Relaxed structures: Pbam Y4C5(110) on F-43m BeSe(110)

3 cells of Y4C5(110) on 8 of BeSe(110), with [001] along [1-1-4]; the film is strained by +4.8% and −4.2% in the plane and −0.2% along its normal. The learned potential PET-MAD placed the film on the substrate, for up to three pairs of terminations. DFT then relaxed up to 6 Å on each side of the interface, with the rest of the substrate held and the rest of the film rigid, and the same atoms of each slab alone.

The interface (80 Be, 60 C, 80 Se and 48 Y atoms), relaxed in r2SCAN+rVV10:
268
Lattice="3.6455 10.311 0 -14.582 0 0 0 0 43.2" pbc="T T F"
Se -10.934 1.208 7.315
Se -7.289 1.208 7.315
Se -3.643 1.208 7.315
Se 0.002 1.208 7.315
Se -10.934 6.363 7.315
Se -7.289 6.363 7.315
Se -3.643 6.363 7.315
Se 0.002 6.363 7.315
Be -12.757 2.209 7.863
Be -9.112 2.209 7.863
Be -5.466 2.209 7.863
Be -1.821 2.209 7.863
Be -9.112 7.365 7.863
Be -5.466 7.365 7.863
Be -1.821 7.365 7.863
Be 1.825 7.365 7.863
Be -10.934 0.011 9.193
Be -7.288 0.011 9.193
Be -3.643 0.011 9.193
Be 0.003 0.011 9.193
Be -10.934 5.167 9.193
Be -7.288 5.167 9.193
Be -3.643 5.167 9.193
Be 0.003 5.167 9.193
Se -12.758 3.871 9.255
Se -9.112 3.871 9.255
Se -5.467 3.871 9.255
Se -1.821 3.871 9.255
Se -9.112 9.027 9.255
Se -5.467 9.027 9.255
Se -1.821 9.027 9.255
Se 1.824 9.027 9.255
Se -10.936 1.28 11.062
Se -7.29 1.28 11.062
Se -3.645 1.28 11.062
Se 0.001 1.28 11.062
Be -12.758 2.573 11.084
Be -9.112 2.573 11.084
Be -5.467 2.573 11.084
Be -1.821 2.573 11.084
Se -10.936 6.436 11.062
Se -7.29 6.436 11.062
Se -3.645 6.436 11.062
Se 0.001 6.436 11.062
Be -9.112 7.729 11.084
Be -5.467 7.729 11.084
Be -1.821 7.729 11.084
Be 1.824 7.729 11.084
Be -10.937 0 12.884
Be -7.291 0 12.884
Be -3.646 0 12.884
Be 0 0 12.884
Se -12.759 3.867 12.884
Se -9.114 3.867 12.884
Se -5.468 3.867 12.884
Se -1.823 3.867 12.884
Be -10.937 5.155 12.884
Be -7.291 5.155 12.884
Be -3.646 5.155 12.884
Be 0 5.155 12.884
Se -9.114 9.022 12.884
Se -5.468 9.022 12.884
Se -1.823 9.022 12.884
Se 1.823 9.022 12.884
Se -10.937 1.289 14.706
Se -7.291 1.289 14.706
Se -3.646 1.289 14.706
Se 0 1.289 14.706
Be -12.759 2.578 14.706
Be -9.114 2.578 14.706
Be -5.468 2.578 14.706
Be -1.823 2.578 14.706
Se -10.937 6.444 14.706
Se -7.291 6.444 14.706
Se -3.646 6.444 14.706
Se 0 6.444 14.706
Be -9.114 7.733 14.706
Be -5.468 7.733 14.706
Be -1.823 7.733 14.706
Be 1.823 7.733 14.706
Be -10.937 0 16.529
Be -7.291 0 16.529
Be -3.646 0 16.529
Be 0 0 16.529
Se -12.759 3.867 16.529
Se -9.114 3.867 16.529
Se -5.468 3.867 16.529
Se -1.823 3.867 16.529
Be -10.937 5.155 16.529
Be -7.291 5.155 16.529
Be -3.646 5.155 16.529
Be 0 5.155 16.529
Se -9.114 9.022 16.529
Se -5.468 9.022 16.529
Se -1.823 9.022 16.529
Se 1.823 9.022 16.529
Se -10.937 1.289 18.352
Se -7.291 1.289 18.352
Se -3.646 1.289 18.352
Se 0 1.289 18.352
Be -12.759 2.578 18.352
Be -9.114 2.578 18.352
Be -5.468 2.578 18.352
Be -1.823 2.578 18.352
Se -10.937 6.444 18.352
Se -7.291 6.444 18.352
Se -3.646 6.444 18.352
Se 0 6.444 18.352
Be -9.114 7.733 18.352
Be -5.468 7.733 18.352
Be -1.823 7.733 18.352
Be 1.823 7.733 18.352
Se -9.117 3.899 20.143
Se -1.798 3.87 20.123
Be -7.269 5.137 20.138
Se -9.086 9.029 20.141
Be -7.274 10.307 20.131
Be -3.624 10.283 20.112
Se -12.755 3.878 20.232
Se -5.434 3.868 20.178
Be -10.951 5.182 20.18
Be -3.602 5.177 20.224
Be 0.012 5.189 20.216
Se -5.452 9.013 20.151
Se -1.819 8.994 20.208
Se 1.83 9.038 20.199
Be -10.917 10.306 20.174
Be -0.004 10.306 20.207
Se -10.922 1.362 21.945
Se -7.301 1.368 21.893
Be -1.756 2.49 21.852
Be -5.336 7.622 21.9
Be -9.088 7.744 21.93
Se 0.062 1.238 21.999
Be -5.397 2.527 21.95
Be -9.139 2.66 21.97
Se -10.933 6.531 21.966
Se -7.252 6.469 21.957
Se -3.608 1.238 22.066
Be -12.787 2.623 22.108
Se -3.603 6.337 22.124
Se 0.049 6.486 22.064
Be -1.845 7.681 22.08
Be 1.842 7.819 22.086
Be -3.607 10.008 23.174
Be -7.185 10.03 23.274
Be -7.328 4.887 23.396
Se -1.594 3.648 23.603
Se -5.404 8.976 23.699
Se -9.17 3.925 23.776
Se -9.008 9.089 23.77
Be -14.497 0.073 23.914
Se -5.613 3.668 23.893
Be -0.073 5.194 23.908
Be -10.929 5.465 23.852
Se -1.899 9.061 23.932
Be -3.584 0.027 24.046
Se 1.922 8.975 24.047
Se -12.674 3.819 24.086
Be -3.464 4.385 24.303
C -0.417 6.17 25.322
C -4.461 1.021 25.707
C -3.212 0.781 25.753
C -3.31 4.456 26.038
C -0.895 7.147 25.969
Y -12.174 0.939 26.15
C -2.103 3.995 26.144
Y -9.578 7.72 26.237
Y -6.795 1.657 26.296
Y -10.653 4.36 26.314
Y -4.413 8.393 26.356
Y -5.593 4.999 26.478
Y 0.16 3.55 26.733
Y -1.021 0.076 26.776
C -9.147 2.149 26.807
C -7.919 5.575 26.847
Y 1.581 6.916 26.79
C -6.684 8.997 26.816
C -10.358 2.237 27.304
C -7.859 9.252 27.337
Y -1.064 9.32 27.318
C -9.048 5.808 27.491
Y -3.511 2.518 27.627
Y -2.275 5.984 27.679
C -3.341 9.972 27.819
C -13.696 1.4 27.89
C -12.463 4.832 27.94
C -11.232 8.278 27.913
C -5.825 3.1 27.992
C -4.58 6.603 28.034
Y -9.342 0.325 28.492
C -2.574 0.45 28.58
Y -8.109 3.769 28.576
C -1.333 3.905 28.591
Y -6.934 7.23 28.577
C -0.043 7.385 28.572
Y -11.953 2.73 29.103
Y -9.501 9.649 29.097
Y -10.696 6.193 29.176
C -3.654 0.625 29.349
C -1.119 7.646 29.317
C -2.374 4.116 29.419
Y -6.1 1.246 29.614
Y -3.644 8.229 29.649
Y -0.77 1.856 29.709
Y -4.885 4.749 29.722
Y 0.466 5.301 29.711
Y 1.666 8.74 29.701
C -8.389 1.925 30.153
C -7.149 5.39 30.195
C -5.935 8.855 30.171
C -9.624 2.313 30.468
C -8.398 5.772 30.479
C -7.18 9.222 30.468
C -13.367 3.177 31.231
C -12.152 6.614 31.231
C -10.937 10.051 31.231
C -1.244 0.113 31.539
C -0.029 3.55 31.539
C 1.186 6.987 31.539
Y -8.837 0.205 31.968
Y -3.524 0.777 32.039
Y -7.621 3.642 31.968
Y -2.309 4.214 32.039
Y -6.406 7.08 31.968
Y -1.094 7.651 32.039
C -6.022 1.39 32.341
C -4.806 4.827 32.341
C -3.591 8.264 32.341
Y -11.064 2.719 32.566
Y -9.849 6.156 32.566
Y -8.634 9.593 32.566
C -7.057 1.604 33.153
Y -0.258 1.719 33.184
C -5.842 5.041 33.153
Y 0.957 5.156 33.184
C -4.627 8.478 33.153
Y 2.172 8.593 33.184
C -10.512 0.666 33.827
C -2.591 2.387 33.764
C -9.297 4.103 33.827
C -1.375 5.824 33.764
C -8.082 7.54 33.827
C -0.16 9.261 33.764
Y -4.917 3.002 34.25
Y -3.701 6.439 34.25
Y -2.486 9.875 34.25
C -12.692 3.118 34.281
C -11.477 6.555 34.281
C -10.262 9.992 34.281
Y -8.63 2.01 34.898
C 0.74 3.339 34.929
Y -7.415 5.447 34.898
C 1.955 6.776 34.929
Y -6.2 8.884 34.898
C 3.17 10.213 34.929
Y -2.809 0.521 35.309
Y -1.594 3.958 35.309
Y -0.379 7.395 35.309
Y -12.258 1.112 35.408
Y -11.042 4.549 35.408
Y -9.827 7.986 35.408
C -6.367 1.57 35.888
C -5.152 5.007 35.888
C -3.937 8.444 35.888
C -5.159 1.193 35.954
C -3.944 4.63 35.954
C -2.729 8.067 35.954

The strained slab of Pbam Y4C5(110) alone (60 C and 48 Y atoms), relaxed in r2SCAN+rVV10:
108
Lattice="3.6455 10.311 0 -14.582 0 0 0 0 24" pbc="T T F"
C -3.223 0.578 6.919
C -4.438 0.926 6.862
C -2.007 4.015 6.919
C -3.223 4.363 6.862
C -0.792 7.452 6.919
C -2.007 7.8 6.862
Y -11.937 1.003 7.479
Y -10.722 4.44 7.479
Y -9.507 7.877 7.479
Y -6.752 1.585 7.555
Y -5.537 5.022 7.555
Y -4.322 8.459 7.555
C -9.087 2.196 7.918
C -7.871 5.633 7.918
C -6.656 9.07 7.918
Y -0.967 0.118 7.978
Y 0.248 3.555 7.978
Y 1.463 6.992 7.978
C -10.25 2.419 8.526
C -9.035 5.856 8.526
C -7.82 9.293 8.526
Y -3.444 2.551 8.616
Y -2.229 5.988 8.616
Y -1.014 9.425 8.616
C -13.635 1.452 9.029
C -12.42 4.89 9.029
C -11.205 8.326 9.029
C -5.744 3.158 9.084
C -4.529 6.594 9.084
C -3.314 10.031 9.084
Y -9.314 0.395 9.665
C -2.52 0.509 9.705
Y -8.099 3.832 9.665
C -1.305 3.946 9.705
Y -6.883 7.269 9.665
C -0.089 7.383 9.705
Y -11.89 2.829 10.296
Y -10.675 6.266 10.296
Y -9.46 9.703 10.296
C -3.565 0.744 10.513
C -2.35 4.181 10.512
C -1.135 7.618 10.513
Y -6.053 1.336 10.805
Y -4.838 4.773 10.804
Y -3.623 8.21 10.805
Y -0.767 1.913 10.864
Y 0.448 5.35 10.864
Y 1.663 8.787 10.864
C -8.338 2 11.311
C -7.123 5.437 11.311
C -5.908 8.874 11.311
C -9.581 2.381 11.598
C -8.366 5.818 11.598
C -7.151 9.255 11.598
C -13.351 3.22 12.374
C -12.136 6.657 12.374
C -10.921 10.094 12.374
C -1.228 0.156 12.683
C -0.013 3.593 12.683
C 1.202 7.03 12.683
Y -8.821 0.248 13.111
Y -7.606 3.685 13.111
Y -6.39 7.122 13.111
Y -3.508 0.82 13.182
Y -2.293 4.257 13.182
Y -1.078 7.694 13.182
C -6.006 1.433 13.485
C -4.791 4.87 13.485
C -3.576 8.307 13.485
Y -11.048 2.762 13.709
Y -9.833 6.199 13.709
Y -8.618 9.636 13.709
C -7.041 1.647 14.296
Y -0.242 1.762 14.327
C -5.826 5.084 14.296
Y 0.973 5.199 14.327
C -4.611 8.521 14.296
Y 2.188 8.636 14.327
C -2.575 2.43 14.907
C -1.36 5.867 14.907
C -0.144 9.304 14.907
C -10.496 0.709 14.97
C -9.281 4.146 14.97
C -8.066 7.583 14.97
Y -4.901 3.044 15.393
C -12.676 3.161 15.424
Y -3.686 6.481 15.393
C -11.461 6.598 15.424
Y -2.47 9.918 15.393
C -10.246 10.035 15.424
Y -8.614 2.053 16.041
Y -7.399 5.49 16.041
Y -6.184 8.927 16.041
C 0.755 3.382 16.072
C 1.971 6.819 16.072
C 3.186 10.256 16.072
Y -2.794 0.564 16.452
Y -1.578 4.001 16.452
Y -0.363 7.438 16.452
Y -12.242 1.154 16.551
Y -11.027 4.591 16.551
Y -9.812 8.028 16.551
C -6.351 1.613 17.031
C -5.136 5.05 17.031
C -3.921 8.487 17.031
C -5.143 1.236 17.097
C -3.928 4.673 17.097
C -2.713 8.11 17.097
